Relaxed structures: amorphous Sb25Ge21Se54

A learned potential made each cell by melting and quenching, and DFT then relaxed it at 0 K.

A cell of the glass, with its volume free (Ge20Sb24Se52), relaxed in r2SCAN+rVV10:
96
Lattice="14.1387 0 0 0 14.1387 0 0 0 14.1387" pbc="T T T"
Sb 3.937 5.287 0.22
Se 11.699 10.483 0.281
Sb 9.633 12.073 0.34
Se 10.837 0.26 0.387
Se 13.308 3.78 0.586
Ge 10.772 4.664 0.701
Se 1.507 11.737 0.689
Se 6.868 10.257 0.777
Sb 1.23 5.952 1.3
Sb 5.842 6.999 1.484
Ge 10.538 8.616 1.616
Se 6.761 14.026 1.734
Se 2.942 1.175 1.75
Se 12.607 7.312 1.838
Sb 3.7 12.789 1.779
Se 8.487 3.262 2.02
Sb 4.507 9.503 2.03
Sb 5.731 2.285 2.072
Se 13.783 0.164 2.834
Se 2.081 8.046 2.865
Ge 7.731 10.228 2.986
Se 9.508 11.865 2.983
Sb 9.866 1.678 3.524
Se 1.512 4.496 3.582
Se 5.26 5.72 3.709
Se 8.43 8.068 3.743
Sb 1.827 0.791 4.138
Ge 2.963 6.261 4.145
Sb 13.774 10.599 4.075
Ge 12.872 6.941 4.226
Sb 7.575 14.079 4.202
Se 2.871 12.58 4.311
Se 10.761 5.466 4.476
Se 6.061 10.833 4.5
Se 5.854 1.999 4.612
Ge 8.132 4.819 4.82
Sb 12.579 13.172 4.843
Se 11.861 9.121 5.106
Se 13.022 2.632 5.62
Sb 6.661 8.29 5.713
Se 9.165 2.692 5.931
Se 1.123 10.144 6.198
Ge 11.207 3.984 6.266
Se 2.948 6.997 6.412
Se 0.297 13.594 6.619
Se 7.573 5.854 7.005
Se 8.514 9.601 7.043
Sb 13.807 8.216 7.169
Sb 3.156 4.588 7.317
Ge 13.339 1.355 7.619
Ge 9.761 6.856 7.912
Se 4.897 9.791 7.997
Se 7.406 13.091 7.979
Se 0.771 4.774 8.222
Se 6.362 2.507 8.309
Se 11.204 0.679 8.408
Se 11.263 4.823 8.403
Ge 7.009 10.835 8.373
Ge 12.072 12.005 8.531
Se 3.632 13.583 8.735
Se 11.953 9.29 8.758
Sb 2.653 11.144 8.795
Ge 0.571 2.645 9.268
Se 4.404 5.45 9.44
Se 1.295 8.363 9.446
Ge 6.648 7.968 9.728
Se 0.125 12.468 9.732
Sb 5.971 14.018 9.946
Ge 4.931 3.185 10.047
Ge 8.229 3.123 10.118
Se 8.807 6.555 10.343
Ge 2.65 2.046 10.588
Se 7.715 10.17 10.552
Ge 13.445 8.929 10.66
Se 12.945 3.153 10.819
Ge 11.4 0.479 10.948
Se 11.019 11.909 10.912
Se 8.817 0.646 11.017
Sb 3.794 10.563 11.563
Se 12.563 6.934 11.668
Sb 2.336 13.793 11.791
Se 6.381 3.473 11.868
Sb 10.275 8.143 11.86
Se 5.049 8.259 11.899
Sb 2.89 6.607 11.994
Sb 13.35 11.331 11.974
Sb 6.119 12.082 12.117
Se 2.185 3.502 12.454
Se 10.144 3.592 12.669
Ge 14.132 2.662 12.833
Se 4.546 0.013 13.154
Se 0.305 0.363 13.319
Se 1.221 8.297 13.382
Sb 8.751 1.637 13.581
Se 9.502 6.996 14.04
Ge 2.837 9.936 14.022

A cell of the glass, with its volume free (Ge22Sb26Se56), relaxed in r2SCAN+rVV10:
104
Lattice="14.5298 0 0 0 14.5298 0 0 0 14.5298" pbc="T T T"
Ge 7.084 2.079 0.281
Se 11.965 0.56 0.354
Se 9.867 6.835 0.424
Sb 1.323 2.208 0.843
Se 9.737 3.066 0.787
Se 6.589 8.673 0.815
Ge 5.121 6.847 0.935
Se 1.046 5.306 1.158
Ge 10.004 14.09 1.233
Se 0.858 8.828 1.294
Se 6.326 4.783 1.362
Sb 13.087 4.751 1.487
Ge 8.7 5.136 1.497
Sb 3.122 10.16 1.553
Se 10.444 11.8 1.568
Se 5.94 12.244 1.912
Se 1.645 14.278 1.863
Se 3.522 2.815 2.076
Se 14.08 2.662 2.831
Sb 13.791 11.314 2.792
Se 3.747 6.992 2.897
Sb 6.018 0.062 3.175
Ge 3.361 0.676 3.22
Se 9.495 0.276 3.434
Se 11.897 7.716 3.435
Sb 8.328 9.668 3.367
Ge 1.521 4.418 3.524
Se 9.235 5.138 3.803
Ge 10.798 12.774 3.815
Sb 1.944 11.588 3.876
Se 13.006 13.519 4.025
Ge 9.623 7.503 4.247
Sb 5.804 6.669 4.528
Se 6.299 9.241 4.976
Sb 12.783 9.668 5.038
Sb 12.567 5.402 5.067
Se 0.418 6.22 5.149
Se 2.245 9.34 5.195
Se 6.307 13.025 5.223
Se 2.254 1.168 5.295
Se 6.173 2.329 5.378
Sb 10.09 10.83 5.462
Se 13.527 2.812 6.384
Se 4.31 6.163 6.533
Ge 6.618 0.383 6.642
Ge 9.567 6.945 6.685
Sb 3.025 13.606 6.662
Sb 8.214 4.697 7.107
Se 14.37 11.696 7.078
Ge 4.255 2.8 7.203
Se 11.911 6.819 7.186
Ge 1.471 10.026 7.347
Sb 0.982 4.116 7.5
Se 8.709 0.452 7.702
Ge 6.292 9.266 8.139
Sb 0.605 14.237 8.096
Se 4.767 0.432 8.199
Sb 11.651 3.354 8.222
Ge 6.074 5.962 8.318
Se 8.965 8.73 8.261
Se 6.646 11.751 8.367
Se 0.422 8.256 8.547
Se 3.425 10.843 8.491
Sb 9.118 12.455 8.49
Se 1.774 2.076 9.184
Se 5.623 3.621 9.176
Se 9.162 4.742 9.538
Se 12.198 13.941 9.501
Sb 13.629 5.051 9.55
Se 2.937 5.915 9.903
Ge 12.392 1.733 10.205
Sb 8.688 7.153 10.438
Ge 1.841 7.943 10.437
Sb 0.897 12.691 10.546
Ge 3.578 9.715 10.629
Se 5.733 8.791 10.716
Se 12.146 10.638 10.738
Se 11.194 7.094 11.106
Se 8.906 12.854 11.05
Se 3.294 13.523 11.072
Sb 0.144 2.812 11.172
Ge 11.246 12.817 11.404
Sb 5.332 1.74 11.625
Se 10.476 1.786 11.626
Sb 4.746 5.481 11.774
Se 0.437 7.339 12.244
Ge 11.109 9.16 12.294
Ge 3.762 11.558 12.324
Se 0.042 14.263 12.502
Se 7.289 3.141 12.587
Se 3.512 3.313 12.584
Se 6.127 11.523 12.642
Se 8.895 9.746 12.809
Sb 10.419 4.058 12.916
Se 12.978 4.155 13.491
Ge 7.917 7.558 13.525
Sb 0.103 9.62 13.467
Se 3.537 6.867 13.696
Sb 12.704 12.908 13.698
Se 8.365 14.381 14.015
Se 4.829 0.569 14.074
Se 2.501 11.977 14.287
Ge 6.216 13.184 14.307
Se 12.281 8.992 14.351

A cell of the glass, with its volume free (Ge20Sb24Se52), relaxed in r2SCAN+rVV10:
96
Lattice="14.0837 0 0 0 14.0837 0 0 0 14.0837" pbc="T T T"
Se 7.633 3.433 0.313
Se 10.348 8.83 0.416
Se 9.632 12.612 0.6
Ge 7.473 13.909 0.567
Se 13.992 7.144 0.873
Se 13.196 11.088 1.061
Sb 12.955 1.063 1.218
Sb 4.313 8.648 1.155
Se 3.712 3.957 1.373
Ge 6.259 6.847 1.592
Ge 6.028 4.43 1.806
Sb 8.814 10.417 1.761
Sb 9.808 3.295 1.891
Ge 1.383 11.129 1.921
Se 5.835 12.385 2.027
Se 2.726 0.641 2.13
Sb 12.288 8.795 2.129
Se 13.088 3.242 2.7
Se 8.166 7.213 2.957
Sb 11.154 13.593 2.956
Sb 5.16 0.563 3.143
Sb 2.151 8.758 3.113
Ge 1.149 13.265 3.261
Se 9.293 1.225 3.443
Sb 2.203 4.81 3.459
Ge 5.854 10.212 3.462
Se 10.325 10.327 3.832
Se 6.622 3.619 3.958
Ge 11.138 6.748 4.213
Ge 7.832 5.55 4.628
Se 3.634 10.238 4.719
Se 13.519 6.296 4.845
Ge 13.654 2.437 4.889
Se 4.003 5.953 4.905
Ge 8.839 12.097 4.965
Se 9.991 4.626 5.107
Se 13.001 0.142 5.168
Se 1.92 2.873 5.194
Ge 2.619 12.527 5.196
Se 7.153 10.323 5.508
Se 4.628 13.85 5.501
Se 14.017 9.869 6.028
Se 10.681 8.006 6.431
Ge 11.147 1.197 6.641
Ge 13.07 7.763 6.646
Se 12.462 3.339 6.684
Se 7.223 6.379 6.705
Sb 2.385 6.135 7.053
Se 10.061 11.777 7.067
Ge 9.586 5.787 7.403
Se 8.374 2.174 7.474
Se 2.03 12.472 7.484
Se 3.599 8.422 7.551
Sb 5.87 3.365 7.84
Sb 5.977 11.147 8.053
Sb 1.133 9.94 8.337
Se 13.935 7.316 8.76
Se 7.195 8.917 8.796
Sb 8.42 12.777 8.79
Se 3.746 4.987 8.943
Se 11.649 0.435 9.07
Sb 4.837 0.963 9.225
Se 0.464 2.87 9.343
Se 12.793 10.769 9.45
Ge 8.845 2.981 9.629
Se 10.988 4.105 9.815
Se 7.027 4.486 9.923
Sb 13.744 13.156 9.895
Sb 4.475 8.328 10.099
Se 4.448 10.897 10.339
Se 10.047 7.706 10.764
Ge 8.373 9.409 10.819
Se 9.47 11.483 10.786
Sb 12.582 2.299 10.957
Sb 1.876 4.324 10.976
Ge 3.358 2.07 11.219
Ge 6.415 0.899 11.388
Se 8.751 1.404 11.404
Se 2.038 8.235 11.534
Sb 1.639 10.889 11.756
Sb 9.058 5.67 12.085
Se 2.003 0.37 12.182
Sb 12.878 10.459 12.318
Se 12.617 13.054 12.288
Se 5.154 5.917 12.391
Se 6.451 12.893 12.508
Sb 12.999 6.179 12.722
Se 7.018 9.368 12.799
Se 5.117 2.313 12.867
Se 0.009 3.826 13.043
Ge 7.094 7.047 13.367
Sb 2.984 6.601 13.645
Ge 3.871 13.904 13.777
Se 10.836 1.895 14.027
Se 10.831 5.622 13.992
Se 2.796 11.422 14.019

A cell of the glass, with its volume free (Ge22Sb26Se56), relaxed in r2SCAN+rVV10:
104
Lattice="14.5865 0 0 0 14.5865 0 0 0 14.5865" pbc="T T T"
Sb 2.534 2.069 0.019
Ge 10.127 8.869 0.095
Se 12.438 1.934 0.229
Sb 5.976 8.624 0.244
Ge 13.435 10.633 0.783
Se 2.958 10.991 0.779
Ge 1.47 12.918 0.833
Ge 10.055 2.458 1.03
Se 4.687 2.995 1.1
Se 1.105 3.944 1.209
Se 11.14 10.617 1.408
Ge 6.546 11.4 1.374
Se 9.229 7.032 1.482
Se 14.522 8.606 1.522
Se 2.322 0.256 1.973
Se 9.678 0.015 2.068
Se 14.139 12.426 2.159
Ge 1.947 9.55 2.365
Se 6.187 13.816 2.388
Sb 11.52 6.216 2.713
Sb 7.081 7.81 2.834
Se 3.43 7.767 2.885
Se 7.352 3.677 3.014
Se 11.012 3.68 3.055
Sb 8.162 10.41 3.452
Sb 1.351 3.107 3.674
Se 13.846 0.993 3.777
Sb 4.243 12.781 3.809
Ge 7.992 0.24 3.872
Sb 10.221 13.06 4.113
Se 3.909 4.537 4.178
Ge 5.518 2.553 4.322
Se 14.332 5.07 4.429
Se 1.826 10.446 4.62
Se 12.092 8.916 4.872
Ge 6.052 11.074 4.923
Se 9.008 6.603 5.055
Sb 8.773 3.953 5.152
Ge 3.229 8.546 5.159
Ge 0.701 14.061 5.3
Sb 13.51 10.863 5.629
Ge 12.538 1.557 5.682
Se 10.424 0.515 5.791
Se 2.339 1.172 5.986
Sb 12.467 4.265 6.024
Sb 4.618 14.514 6.089
Se 5.293 9.133 6.159
Se 2.213 6.86 6.415
Ge 10.989 7.241 6.533
Se 6.539 3.263 6.574
Sb 4.601 5.372 6.559
Se 7.185 12.411 6.611
Se 11.447 11.871 7.153
Se 13.975 0.484 7.388
Se 3.497 12.54 7.547
Se 9.335 8.847 7.769
Se 2.926 4.006 7.997
Se 14.108 4.177 8.053
Ge 14.541 10.239 8.129
Se 9.679 5.117 8.304
Ge 5.634 12.2 8.427
Ge 12.709 13.403 8.601
Se 2.171 9.645 8.659
Ge 11.106 10.075 8.779
Se 8.967 13.64 8.822
Se 10.721 2.156 8.919
Se 12.978 8.59 8.99
Sb 1.782 7.106 9.439
Se 14.509 12.23 9.526
Sb 4.461 2.774 9.683
Ge 12.695 3.29 9.699
Se 6.45 10.427 9.775
Ge 10.892 14.524 9.849
Sb 10.02 7.066 9.906
Se 5.98 14.078 9.985
Se 2.531 1.105 10.312
Sb 4.576 6.797 10.268
Sb 8.195 3.939 10.375
Se 10.589 10.839 10.911
Sb 8.178 12.16 10.893
Se 13.725 1.697 11.143
Se 12.088 5.143 11.114
Se 7.922 6.411 11.267
Ge 3.952 14.088 11.291
Se 1.263 4.667 11.488
Se 1.18 8.532 11.726
Se 2.716 12.095 11.722
Sb 3.899 4.49 11.934
Ge 10.358 3.698 11.975
Se 10.712 14.267 12.198
Ge 11.804 1.769 12.587
Sb 3.912 8.539 12.568
Se 6.748 3.607 12.81
Sb 0.658 13.273 12.882
Se 13.692 11.214 13.058
Sb 0.797 6.474 13.29
Sb 8.017 9.71 13.252
Se 11.881 7.868 13.425
Se 4.646 14.4 13.554
Se 9.833 4.746 14.044
Se 3.188 6.744 14.295
Se 8.192 12.1 14.278
Sb 6.475 1.597 14.366
Sb 12.302 5.503 14.542

A cell of the glass, with its volume free (Ge20Sb24Se52), relaxed in r2SCAN+rVV10:
96
Lattice="14.1869 0 0 0 14.1869 0 0 0 14.1869" pbc="T T T"
Sb 8.323 4.913 0.14
Se 1.006 3.962 0.18
Se 13.923 10.723 0.234
Se 6.662 6.923 0.39
Se 4.043 9.259 0.379
Se 6.773 1.771 0.815
Se 11.107 7.985 0.802
Ge 7.937 9.01 1.18
Ge 7.387 13.71 1.424
Sb 3.826 6.964 1.483
Ge 12.575 2.548 1.677
Sb 9.995 13.066 1.816
Se 12.611 5.105 2.211
Se 1.071 7.627 2.176
Sb 5.623 10.25 2.215
Se 13.499 13.606 2.343
Se 10.217 2.574 2.541
Sb 13.716 11.036 2.807
Se 1.844 1.818 3.005
Se 8.925 11.159 3.201
Se 2.111 11.256 3.226
Ge 9.018 8.207 3.438
Se 6.028 13.664 3.373
Se 8.624 5.734 3.46
Ge 0.47 5.602 3.593
Se 4.432 8.093 3.843
Ge 2.115 8.95 3.907
Se 4.853 3.908 3.986
Se 11.262 8.878 4.229
Sb 7.52 1.816 4.439
Sb 10.619 4.248 4.43
Sb 0.462 0.164 4.505
Ge 3.092 2.559 4.843
Se 9.328 14.159 4.9
Ge 7.643 12.337 5.011
Se 12.818 1.979 5.053
Sb 13.018 7.144 5.321
Se 7.53 8.715 5.411
Se 3.834 0.568 5.91
Se 0.809 8.696 5.927
Se 12.188 12.351 6.053
Se 8.895 3.359 6.244
Sb 5.141 5.397 6.186
Sb 7.98 6.091 6.15
Se 1.888 3.914 6.441
Ge 5.95 1.484 6.603
Ge 9.119 10.204 6.751
Ge 14.001 2.822 6.911
Se 4.319 9.08 7.443
Se 2.164 12.264 7.422
Se 12.694 4.654 7.616
Ge 10.278 12.918 7.585
Se 5.475 3.437 7.888
Sb 13.02 10.882 8.026
Sb 11.02 8.665 8.092
Se 6.819 0.032 8.271
Se 10.619 1.299 8.281
Se 14.151 0.94 8.441
Se 6.707 6.442 8.727
Se 7.506 10.586 8.683
Ge 3.097 10.591 8.769
Ge 6.116 8.724 9.013
Se 2.995 6.043 9.114
Sb 2.711 14.007 9.323
Sb 8.29 1.958 9.41
Ge 9.232 6.723 9.475
Se 11.69 12.387 9.676
Ge 12.255 4.021 9.897
Ge 12.35 1.536 9.981
Se 1.461 9.452 10.047
Se 4.451 12.031 10.241
Sb 1.708 4.136 10.275
Se 10.013 4.407 10.522
Sb 10.053 10.026 10.5
Ge 3.066 7.771 10.755
Se 13.787 5.521 10.963
Se 5.253 8.647 11.23
Sb 0.797 12.933 11.221
Se 8.544 7.966 11.487
Se 8.572 0.547 11.626
Se 12.334 9.193 11.626
Se 4.687 1.065 11.941
Se 6.972 4.178 12.121
Sb 2.994 11.54 12.427
Sb 12.365 0.554 12.55
Se 0.776 1.001 12.564
Ge 6.862 1.874 12.653
Se 2.053 7.141 12.81
Sb 2.94 4.655 12.86
Sb 10.57 6.385 12.905
Se 11.471 2.72 13.584
Se 10.029 11.634 13.707
Ge 11.759 9.96 13.782
Sb 13.388 5.951 13.985
Sb 4.133 13.723 13.998
Se 6.288 12.155 14.087

A cell of the glass, with its volume free (Ge22Sb26Se56), relaxed in r2SCAN+rVV10:
104
Lattice="14.5147 0 0 0 14.5147 0 0 0 14.5147" pbc="T T T"
Se 7.189 7.606 0.016
Se 10.426 9.625 0.078
Se 6.429 13.073 0.08
Ge 12.723 8.86 0.296
Se 1.824 13.578 0.284
Se 13.673 4.959 0.386
Sb 1.639 8.432 0.533
Se 4.638 2.097 0.638
Ge 4.346 7.828 0.619
Se 10.262 6.514 0.912
Sb 7.935 5.433 1.19
Sb 3.724 11.62 1.202
Ge 6.051 0.403 1.525
Se 0.012 1.662 1.599
Se 8.142 1.423 1.863
Se 3.958 5.664 1.984
Se 10.908 2.903 2.053
Sb 14.459 13.657 2.285
Sb 1.112 6.387 2.449
Sb 1.286 10.61 2.375
Sb 12.078 5.628 2.546
Se 4.894 9.362 2.511
Se 13.196 8.11 2.603
Se 7.877 11.333 2.82
Sb 10.084 12.929 3.15
Ge 12.874 2.091 3.193
Se 7.408 6.689 3.377
Se 5.087 14.011 3.497
Sb 9.711 9.021 3.692
Se 2.786 2.893 3.791
Se 11.615 10.917 3.831
Se 12.338 0.107 4.339
Sb 4.592 6.754 4.259
Ge 3.014 9.858 4.345
Se 1.6 13.503 4.353
Ge 4.547 1.536 4.588
Se 6.465 2.92 4.616
Se 1.979 7.551 4.734
Se 13.585 3.697 4.806
Ge 8.87 5.259 4.916
Se 10.746 6.895 5.12
Ge 7.732 11.562 5.176
Se 9.095 13.46 5.537
Sb 1.06 2.095 5.614
Ge 5.213 4.564 5.814
Sb 14.139 12.584 5.856
Se 8.549 9.506 5.988
Se 5.725 12.025 6.302
Sb 13.574 9.061 6.357
Sb 9.953 2.404 6.618
Se 7.056 6.03 6.594
Se 3.942 0.911 6.825
Se 1.164 10.565 6.784
Sb 5.072 9.684 7.159
Se 1.557 3.93 7.406
Ge 3.824 3.217 7.538
Se 12.044 10.72 7.703
Ge 12.06 0.963 7.931
Se 14.43 14.225 7.892
Se 13.808 7.034 8.04
Sb 8.377 0.713 8.123
Ge 7.43 5.329 9.029
Se 8.801 7.525 9.116
Ge 6.983 9.1 9.07
Se 10.889 13.667 9.102
Sb 10.083 3.816 9.165
Se 5.041 6.352 9.228
Se 4.002 11.019 9.159
Se 8.041 11.19 9.542
Sb 1.782 7.843 9.608
Sb 13.133 12.334 9.693
Se 4.352 2.782 9.837
Sb 12.341 8.449 9.811
Se 12.343 2.622 9.96
Se 8.437 2.182 10.345
Ge 5.952 11.805 10.4
Se 2.306 13.848 10.403
Se 1.497 5.393 10.589
Ge 3.836 4.923 10.724
Sb 0.807 1.367 10.856
Se 5.895 14.121 10.855
Se 0.05 9.243 10.992
Ge 5.565 8.455 11.096
Se 11.166 11.002 11.199
Se 11.724 6.439 11.549
Ge 9.464 7.595 11.8
Se 3.298 8.272 11.794
Sb 11.323 0.866 11.963
Se 8.358 5.344 11.955
Ge 3.868 13.569 12.217
Se 13.682 14.278 12.187
Ge 6.408 6.568 12.515
Se 5.862 10.597 12.519
Se 1.794 2.567 12.926
Se 4.705 4.937 12.942
Sb 8.338 13.784 12.907
Ge 3.336 11.084 12.95
Sb 13.971 6.98 13.292
Ge 11.519 11.421 13.481
Ge 3.161 0.832 13.797
Sb 8.183 2.066 13.816
Sb 10.947 3.151 13.884
Se 13.729 10.988 14.247
Se 10.725 13.547 14.272
